Relaxed surfaces of Nb2InC (P63/mmc)

Miller indices refer to the conventional cell with roughly a = 3.2 Å, c = 14.5 Å. A slab's termination, or an adsorbate's site, needn't be the most stable one. Unless it was free, the lattice is the bulk crystal's, which may come from another functional.

A (0001) slab (2 C, 2 In and 4 Nb atoms), relaxed in RPBE with the first 4 atoms held:
8
Lattice="3.2097 0 0 -1.6048 2.7796 0 0 0 26.9109" pbc="T T F"
Nb 0 1.853 6.176
C 0 0 7.3
Nb 1.605 0.927 8.51
In 0 1.853 10.977
Nb 1.605 0.927 13.424
C 0 0 14.614
Nb 0 1.853 15.795
In 1.605 0.927 18.326

A (0001) slab with H added as an adsorbate (8 C, 1 H, 8 In and 16 Nb atoms), relaxed in RPBE with the first 16 atoms held:
33
Lattice="6.4193 0 0 -3.2097 5.5593 0 0 0 26.9109" pbc="T T F"
In 1.605 0.927 6.075
In 4.814 0.927 6.075
In 0 3.706 6.075
In 3.21 3.706 6.075
Nb 0 1.853 8.607
Nb 3.21 1.853 8.607
Nb -1.605 4.633 8.607
Nb 1.605 4.633 8.607
C 0 0 9.787
C 3.21 0 9.787
C -1.605 2.78 9.787
C 1.605 2.78 9.787
Nb 1.605 0.927 10.977
Nb 4.814 0.927 10.977
Nb 0 3.706 10.977
Nb 3.21 3.706 10.977
In -0.002 1.854 13.425
In 3.211 1.854 13.425
In -1.605 4.631 13.425
In 1.605 4.633 13.431
Nb 1.605 0.927 15.878
Nb 4.814 0.932 15.9
Nb -0.005 3.703 15.9
Nb 3.215 3.703 15.9
C -1.605 2.78 17.065
C 1.605 2.781 17.1
C 0.002 5.558 17.1
C 3.208 5.558 17.1
Nb 0.002 1.852 18.23
Nb 3.207 1.852 18.23
Nb -1.605 4.635 18.23
Nb 1.605 4.633 18.234
H 1.605 0.927 19.242

A (0001) slab with H added as an adsorbate (8 C, 1 H, 8 In and 16 Nb atoms), relaxed in RPBE with the first 16 atoms held:
33
Lattice="6.4193 0 0 -3.2097 5.5593 0 0 0 26.9109" pbc="T T F"
In 1.605 0.927 6.075
In 4.814 0.927 6.075
In 0 3.706 6.075
In 3.21 3.706 6.075
Nb 0 1.853 8.607
Nb 3.21 1.853 8.607
Nb -1.605 4.633 8.607
Nb 1.605 4.633 8.607
C 0 0 9.787
C 3.21 0 9.787
C -1.605 2.78 9.787
C 1.605 2.78 9.787
Nb 1.605 0.927 10.977
Nb 4.814 0.927 10.977
Nb 0 3.706 10.977
Nb 3.21 3.706 10.977
In 0 1.857 13.43
In 3.21 1.853 13.427
In -1.602 4.631 13.43
In 1.602 4.631 13.43
Nb 1.616 0.933 15.887
Nb 4.804 0.933 15.887
Nb 0 3.706 15.917
Nb 3.21 3.694 15.887
C 0 0 17.024
C -1.599 2.783 17.122
C 1.599 2.783 17.122
C 0 5.553 17.122
Nb 3.21 1.853 18.222
Nb 0 1.798 18.252
Nb -1.652 4.66 18.252
Nb 1.652 4.66 18.252
H 0 0 19.415
